Relaxed surfaces of O9Ti2Ge2Li2 (P-3c1)

Miller indices refer to the conventional cell with roughly a = 5.0 Å, c = 13.8 Å. A slab's termination, or an adsorbate's site, needn't be the most stable one. Unless it was free, the lattice is the bulk crystal's, which may come from another functional.

A (0001) slab (4 Ge, 4 Li, 18 O and 4 Ti atoms), relaxed in r2SCAN:
30
Lattice="4.9783 0 0 -2.4891 4.3113 0 0 0 27.6752" pbc="T T F"
Li 2.489 1.437 7.766
O 0.689 1.528 8.258
O -1.51 2.951 8.258
O 0.822 4.144 8.258
Ti 0 0 8.92
Ge 0 2.874 9.335
O -0.808 1.401 10.388
O 1.68 2.911 10.388
O -0.872 4.31 10.388
Ge 2.489 1.437 11.406
Ti 0 0 11.883
O 3.305 0.187 12.538
O 0.999 1.355 12.538
O 3.163 2.769 12.538
Li 0 2.874 13.427
Li 2.489 1.437 14.248
O -0.674 1.543 15.138
O 1.49 2.956 15.138
O -0.816 4.124 15.138
Ti 0 0 15.792
Ge 0 2.874 16.269
O 3.361 0.001 17.287
O 0.809 1.4 17.287
O 3.297 2.91 17.287
Ge 2.489 1.437 18.34
Ti 0 0 18.755
O 1.667 0.167 19.418
O 4 1.36 19.418
O 1.801 2.784 19.418
Li 0 2.874 19.909

A (01-12) slab (12 Ge, 12 Li, 54 O and 12 Ti atoms), relaxed in r2SCAN with the first 34 atoms held:
90
Lattice="4.9783 0 0 0 16.2623 0 0 0 26.5871" pbc="T T F"
Ge 2.489 2.826 11.394
Ge 0 10.957 11.394
Ge 0 5.305 11.538
Ge 2.489 13.436 11.538
O 0.999 1.823 11.926
O 1.491 9.954 11.926
O 0.815 6.929 11.998
O 1.675 15.06 11.998
O 1.683 4.468 12.109
O 0.807 12.599 12.109
Ti 2.489 6.474 12.502
Ti 0 14.605 12.502
Li 2.489 0.417 12.9
Li 0 8.549 12.9
O 3.165 2.571 13.123
O 4.302 10.702 13.123
O 4.102 5.209 13.294
O 3.365 13.34 13.294
O 3.165 7.846 13.465
O 4.302 15.977 13.465
Li 0 1.869 13.687
Li 2.489 10 13.687
Ti 2.489 3.943 14.085
Ti 0 12.074 14.085
O 1.683 5.949 14.478
O 0.807 14.08 14.478
O 0.815 3.488 14.589
O 1.675 11.619 14.589
O 1.491 0.463 14.661
O 0.999 8.594 14.661
Ge 0 5.112 15.049
Ge 2.489 13.243 15.049
Ge 2.489 7.591 15.194
Ge 0 15.722 15.194
O 1.166 3.857 7.321
O 1.323 11.988 7.321
Ge 2.569 3.421 8.243
Ge 4.898 11.552 8.243
O 3.394 5.015 8.276
O 4.074 13.147 8.276
O 4.035 2.494 8.434
O 3.433 10.625 8.434
Ti 0.027 4.286 8.768
Ti 2.463 12.417 8.768
Li 2.458 6.478 9.379
Li 0.031 14.609 9.379
O 0.616 0.174 9.56
O 1.873 8.305 9.56
O 1.577 3.021 9.702
O 0.912 11.153 9.702
O 0.726 5.591 9.778
O 1.764 13.722 9.778
Ti 0.031 1.598 10.298
Li 0.179 7.789 10.313
Ti 2.458 9.729 10.298
Li 2.31 15.92 10.313
O 3.295 1.251 10.847
O 4.146 3.775 10.775
O 4.173 9.382 10.847
O 3.322 11.906 10.775
O 3.519 6.371 11.014
O 3.949 14.502 11.014
O 3.519 4.046 15.573
O 3.949 12.177 15.573
O 4.173 1.035 15.741
O 3.295 9.166 15.741
O 4.146 6.642 15.812
O 3.322 14.773 15.812
Ti 2.458 0.688 16.289
Li 0.179 2.629 16.274
Ti 0.031 8.819 16.289
Li 2.31 10.76 16.274
O 0.726 4.826 16.81
O 1.764 12.957 16.81
O 1.577 7.396 16.885
O 0.912 15.527 16.885
O 1.873 2.112 17.027
O 0.616 10.243 17.027
Li 2.458 3.939 17.208
Li 0.031 12.07 17.208
Ti 0.027 6.132 17.819
Ti 2.463 14.263 17.819
O 4.035 7.923 18.153
O 3.433 16.054 18.153
O 3.394 5.402 18.311
Ge 2.569 6.996 18.344
O 4.074 13.533 18.311
Ge 4.898 15.127 18.344
O 1.166 6.56 19.266
O 1.323 14.692 19.266

A (10-10) slab (12 Ge, 12 Li, 54 O and 12 Ti atoms), relaxed in r2SCAN:
90
Lattice="4.9783 0 0 0 13.7881 0 0 0 26.4093" pbc="T T F"
O 3.824 5.387 7.342
O 1.154 12.281 7.342
O 3.144 1.049 7.383
O 1.834 7.943 7.383
O 1.672 3.582 7.581
O 3.306 10.476 7.581
Li 4.87 0.364 7.681
Li 0.108 7.258 7.681
Ge 0.172 4.394 7.918
Ge 4.807 11.288 7.918
Ti 2.539 1.924 8.681
Ti 2.44 8.818 8.681
Ti 2.629 5.002 8.812
O 0.951 5.75 8.78
Ti 2.349 11.896 8.812
O 4.028 12.644 8.78
O 4.104 3.409 8.961
O 0.874 10.303 8.961
O 0.831 1.311 9.052
O 4.147 8.205 9.052
O 3.497 1.315 10.223
O 1.481 8.209 10.223
O 1.68 3.513 10.303
O 3.298 10.407 10.303
Ge 0.032 2.343 10.377
O 3.273 5.557 10.358
Li 0.107 6.572 10.422
Ge 4.946 9.237 10.377
O 1.705 12.451 10.358
Li 4.871 13.466 10.422
O 0.702 1.256 11.701
Ge 2.516 4.424 11.731
O 4.276 8.15 11.701
Ge 2.463 11.318 11.731
Li 2.543 0.481 11.762
O 4.212 3.434 11.814
O 1.064 5.625 11.837
Li 2.435 7.375 11.762
O 0.767 10.328 11.814
O 3.914 12.519 11.837
O 3.343 5.573 12.962
O 1.635 12.467 12.962
O 1.631 3.447 13.205
Ti 0.041 4.937 13.156
O 3.348 10.341 13.205
Ti 4.937 11.831 13.156
Ti 0.041 1.957 13.253
Ti 4.937 8.851 13.253
O 3.343 1.321 13.448
O 1.635 8.215 13.448
O 1.064 1.269 14.573
O 4.212 3.46 14.595
Li 2.543 6.413 14.648
O 3.914 8.163 14.573
O 0.767 10.354 14.595
Li 2.435 13.307 14.648
Ge 2.516 2.47 14.679
O 0.702 5.638 14.708
Ge 2.463 9.364 14.679
O 4.276 12.532 14.708
Li 0.107 0.322 15.987
Ge 0.032 4.551 16.032
Li 4.871 7.216 15.987
Ge 4.946 11.445 16.032
O 3.273 1.337 16.051
O 1.68 3.381 16.106
O 1.705 8.231 16.051
O 3.298 10.275 16.106
O 3.497 5.579 16.186
O 1.481 12.473 16.186
O 4.104 3.485 17.449
O 0.831 5.583 17.357
O 0.874 10.379 17.449
O 4.147 12.477 17.357
O 0.951 1.144 17.629
Ti 2.629 1.892 17.597
O 4.028 8.038 17.629
Ti 2.349 8.786 17.597
Ti 2.539 4.971 17.728
Ti 2.44 11.865 17.728
Ge 0.172 2.5 18.492
Ge 4.807 9.394 18.492
Li 4.87 6.53 18.728
Li 0.108 13.424 18.728
O 1.672 3.312 18.828
O 3.306 10.206 18.828
O 3.144 5.846 19.026
O 1.834 12.74 19.026
O 3.824 1.507 19.067
O 1.154 8.401 19.067

A (11-22) slab (20 Ge, 20 Li, 90 O and 20 Ti atoms), relaxed in r2SCAN:
150
Lattice="8.6227 0 0 0 14.6593 0 0 0 27.4004" pbc="T T F"
O 3.058 6.709 7.187
O 5.856 7.739 7.667
Li 1.538 5.946 7.914
O 0.397 4.555 8.093
O 7.386 1.738 8.23
O 1.441 1.843 8.315
O 4.395 1.881 8.256
Ti 4.021 7.511 8.273
O 0.263 10.714 8.397
Li 5.671 13.141 8.381
O 1.671 14.153 8.56
Ti 0.055 0.355 8.672
Ge 2.956 0.854 8.782
O 5.711 11.322 8.782
O 3.034 9.076 8.872
Ti 0.112 3.203 9.017
Ge 6.797 7.833 9.119
O 4.156 14.084 9.075
Ge 1.666 10.286 9.19
O 2.924 11.554 9.246
O 7.365 13.83 9.164
Ge 5.853 2.218 9.289
Li 7.489 11.411 9.475
Ti 4.425 10.515 9.565
O 7.091 6.183 9.696
O 4.061 6.454 9.838
O 6.97 3.471 9.904
O 8.347 8.345 9.863
O 1.564 6.276 9.989
O 5.545 8.711 10.025
Li 1.721 12.875 10.116
Li 2.853 4.325 10.258
Li 5.705 5.013 10.375
O 1.259 3.281 10.544
O 4.535 3.315 10.469
O 0.054 0.858 10.554
O 2.914 1.039 10.64
O 5.787 0.953 10.643
Ti 8.557 6.511 10.781
Ti 4.335 14.015 10.875
O 1.4 10.237 10.984
Ge 7.236 14.286 11.004
Ge 2.887 6.882 11.151
O 8.526 13 11.343
O 5.852 13.114 11.253
O 4.479 10.447 11.425
O 7.109 10.263 11.478
Ge 1.391 1.791 11.595
O 2.972 13.077 11.6
Ti 8.606 9.333 11.725
Ti 4.312 2.186 11.835
Ge 5.681 9.08 11.82
O 3.01 5.351 12.078
O 1.436 7.658 12.088
O 7.199 7.684 12.14
O 8.413 5.402 12.204
Li 7.171 3.588 12.275
O 4.245 7.717 12.251
O 5.832 5.367 12.392
Li 2.796 10.906 12.35
O 2.726 2.582 12.655
Li 5.681 11.723 12.679
O 0.134 2.484 12.762
Li 1.408 4.315 12.751
O 7.26 0.118 12.905
O 1.401 0.161 12.942
O 4.312 0.211 12.875
O 5.68 2.4 12.995
Ti 0.082 13.11 13.136
Ti 4.336 5.776 13.304
Ge 7.19 6.231 13.378
Ge 2.889 13.612 13.388
O 0.182 9.384 13.543
O 5.646 9.534 13.574
O 1.587 12.255 13.602
O 2.724 9.456 13.799
O 7.288 12.176 13.826
O 4.13 12.327 13.857
Ge 5.744 0.82 14.022
Ge 1.422 8.098 14.012
Ti 8.597 1.275 14.096
Ti 4.229 8.601 14.264
O 7.254 4.652 14.405
O 0 6.84 14.526
O 2.911 6.89 14.459
O 5.674 6.933 14.495
Li 2.904 2.736 14.649
O 4.177 4.568 14.638
O 1.585 4.47 14.745
Li 7.253 9.988 14.721
O 7.102 1.685 15.009
Li 5.763 3.464 15.125
Li 1.516 10.805 15.05
O 0.066 13.994 15.149
O 4.521 1.649 15.196
O 1.301 1.7 15.322
O 5.735 14.027 15.26
O 2.875 14.053 15.313
Ti 0 4.866 15.566
Ge 7.253 12.63 15.58
Ti 4.328 12.378 15.676
Ge 2.92 5.261 15.806
O 1.339 8.633 15.8
O 5.825 11.448 15.923
O 8.455 11.264 15.976
O 7.082 8.596 16.147
O 4.408 8.711 16.058
Ge 1.424 0.169 16.25
Ge 5.698 7.425 16.396
O 2.912 11.474 16.417
Ti 8.599 7.696 16.525
Ti 4.377 0.54 16.62
O 1.398 6.012 16.761
O 7.147 6.099 16.757
O 4.258 6.193 16.847
O 8.399 3.736 16.931
O 3.052 3.77 16.856
Li 7.229 2.039 17.025
Li 1.458 2.727 17.142
Li 2.591 8.835 17.284
O 2.747 0.776 17.412
O 7.389 13 17.375
O 5.964 3.58 17.497
O 4.587 13.365 17.537
O 0.25 0.597 17.563
O 5.843 0.868 17.704
Ti 8.509 11.196 17.835
Li 5.445 10.3 17.925
Ge 7.081 4.833 18.111
O 5.569 7.881 18.237
O 1.387 10.156 18.155
Ge 2.645 11.425 18.21
O 0.156 7.626 18.325
Ge 6.137 13.878 18.281
Ti 4.199 3.848 18.383
O 1.277 12.635 18.529
Ge 1.356 6.198 18.619
O 7.223 10.388 18.618
Ti 4.256 6.697 18.728
O 2.64 7.557 18.841
Li 7.263 8.569 19.02
O 4.049 10.997 19.004
O 2.871 5.208 19.086
O 8.539 5.17 19.144
Ti 0.29 14.199 19.128
O 5.548 5.313 19.171
O 3.914 2.497 19.307
Li 2.774 1.105 19.486
O 7.078 13.972 19.733
O 1.253 0.343 20.214

A (10-11) slab (12 Ge, 12 Li, 54 O and 12 Ti atoms), relaxed in r2SCAN with the first 34 atoms held:
90
Lattice="4.9783 0 0 2.4891 14.4464 0 0 0 27.6538" pbc="T T F"
O 4.172 1.134 11.465
Ge 2.489 2.112 11.729
Ge 4.978 7.188 11.81
O 0.999 3.169 12.143
O 3.296 8.166 12.074
O 5.793 13.06 12.336
Ti 2.489 13.738 12.353
Li 2.489 4.823 12.577
O 4.302 5.709 12.742
O 1.613 0.717 12.798
O 1.813 10.17 12.854
Li 4.978 11.056 13.02
Ti 4.978 2.141 13.244
O 3.304 2.82 13.261
O 5.785 7.713 13.522
O 3.488 12.71 13.453
Ge 2.489 8.692 13.786
Ge 4.978 13.768 13.868
O 4.172 0.3 14.131
O 3.98 9.749 14.201
O 1.675 5.193 14.393
Ti 4.978 5.872 14.41
Li 2.489 11.403 14.634
O 5.654 12.289 14.8
O 0.676 2.304 14.911
O 3.365 7.296 14.856
Li 2.489 3.19 15.077
Ti 4.978 8.721 15.301
O 1.675 9.4 15.318
O 3.98 4.844 15.511
O 4.172 14.293 15.58
Ge 4.978 0.825 15.844
Ge 2.489 5.901 15.925
O 5.785 6.88 16.189
O 1.772 2.769 7.733
O 3.953 4.346 7.699
Li 3.008 9.795 7.92
O 4.876 9.913 8.014
O 3.386 14.428 8.149
Ge 5.107 3.167 8.241
Ti 2.326 0.898 8.568
O 4.17 1.786 8.722
Li 5.119 5.912 8.727
O 2.104 6.135 8.723
Ti 2.532 4.329 9.06
O 5.847 13.986 9.257
O 0.74 4.152 9.552
O 3.098 8.892 9.606
Ge 4.903 0.326 9.721
Ge 4.986 9.881 9.705
O 6.416 11.005 10.045
O 1.592 1.444 10.168
Ti 2.511 7.188 10.198
O 4.17 6.429 10.285
Li 5.053 12.64 10.533
O 3.136 3.63 10.633
O 5.787 8.524 10.702
O 3.134 13.45 10.684
O 4.122 10.812 11.02
Ti 2.472 10.021 11.133
Li 4.924 4.509 11.212
O 1.513 6.202 11.422
O 3.465 1.811 16.231
Li 5.033 3.504 16.442
Ti 4.996 12.439 16.521
O 3.346 11.647 16.634
O 1.842 4.384 17.021
O 4.334 9.01 16.969
O 6.659 13.936 16.952
Li 2.415 9.82 17.121
O 0.808 1.584 17.369
Ti 2.467 0.825 17.456
O 3.386 6.569 17.486
O 6.03 11.454 17.609
Ge 5.053 7.687 17.933
Ge 2.481 12.578 17.949
O 4.37 13.567 18.047
O 4.238 3.861 18.101
O 1.621 8.474 18.396
Ti 2.446 3.684 18.594
O 2.874 1.878 18.931
Li 4.837 2.101 18.927
O 5.787 6.227 18.932
Ti 2.652 7.115 19.086
Ge 4.85 4.846 19.413
O 4.081 8.031 19.504
O 2.591 12.546 19.64
Li 4.459 12.664 19.734
O 3.206 5.244 19.921
O 1.026 3.667 19.955

A (01-11) slab (12 Ge, 12 Li, 54 O and 12 Ti atoms), relaxed in r2SCAN with the first 42 atoms held:
90
Lattice="4.9783 0 0 -2.4891 14.4464 0 0 0 28.8582" pbc="T T F"
Ge 2.489 6.401 11.727
Li 0 1.328 11.807
Ti 0 11.018 11.789
O -0.807 5.446 12.067
O 1.813 0.505 12.176
O 1.675 10.451 12.161
O 0.676 3.355 12.568
O 3.304 7.855 12.582
O 0.807 12.86 12.676
Li 2.489 2.532 12.936
Ti 0 7.288 12.955
Ge 2.489 11.906 13.017
O -0.999 10.801 13.279
O 1.613 5.863 13.4
O 3.98 0.926 13.522
Ti 0 4.438 13.846
Ge 0 14.267 13.784
Li 2.489 9.194 13.865
O -1.683 13.313 14.125
O 3.304 3.871 14.218
O 0.676 8.371 14.233
O 1.675 1.275 14.64
O 1.813 11.222 14.625
O -0.807 6.28 14.734
Ti 0 0.708 15.012
Li 0 10.399 14.994
Ge 2.489 5.326 15.074
O 0.999 4.221 15.336
O 0.876 13.73 15.458
O -1.491 8.792 15.58
Ge 0 7.687 15.841
Li 2.489 2.614 15.922
Ti 2.489 12.305 15.903
O 1.683 6.733 16.182
O 4.302 1.792 16.291
O -0.815 11.738 16.276
O 3.165 4.642 16.683
O 0.815 9.142 16.697
O -1.683 14.147 16.791
Li 0 3.819 17.051
Ti 2.489 8.575 17.07
Ge 0 13.192 17.132
O 3.66 6.137 7.296
O 1.544 4.518 8.007
Ge 0.083 5.476 8.081
O 3.092 1.972 8.497
O 0.916 7.004 8.511
Ti 2.523 6.165 8.804
Li -0.181 1.426 8.986
O -1.245 13.864 9.298
O 4.075 4.694 9.365
Ti 2.488 3.186 9.492
O 0.799 2.649 10.037
Li -0.031 8.163 9.97
O 3.226 7.163 10.111
O 0.876 12.239 10.059
Ge 2.377 13.096 10.089
O 4.079 0.209 10.509
O 1.649 5.145 10.601
O -0.622 9.873 10.652
Ti -0.072 13.942 10.812
Ge -0.03 4.009 10.981
O 3.441 2.984 11.133
Li 2.692 9.116 11.181
O -1.589 12.513 11.441
O 1.029 7.577 11.501
O -0.9 7.08 17.418
O 1.461 12.016 17.357
O 1.537 2.163 17.725
Li -0.203 10.477 17.677
Ge 0.03 1.137 17.877
Ti 2.561 5.651 18.046
O 3.111 9.72 18.206
O 3.329 0.001 18.257
O 0.899 4.937 18.349
O -0.736 12.43 18.747
O 4.179 2.498 18.821
Ge 0.112 6.497 18.769
O 1.613 7.354 18.799
Li 2.521 11.43 18.888
Ti 2.491 1.961 19.366
O 0.903 0.453 19.493
O 3.734 5.729 19.561
Li 0.181 3.721 19.872
Ti -0.034 13.428 20.054
O 1.573 12.589 20.347
O 1.887 3.174 20.361
Ge 2.406 14.117 20.777
O 3.434 0.628 20.851
O -1.171 13.456 21.563
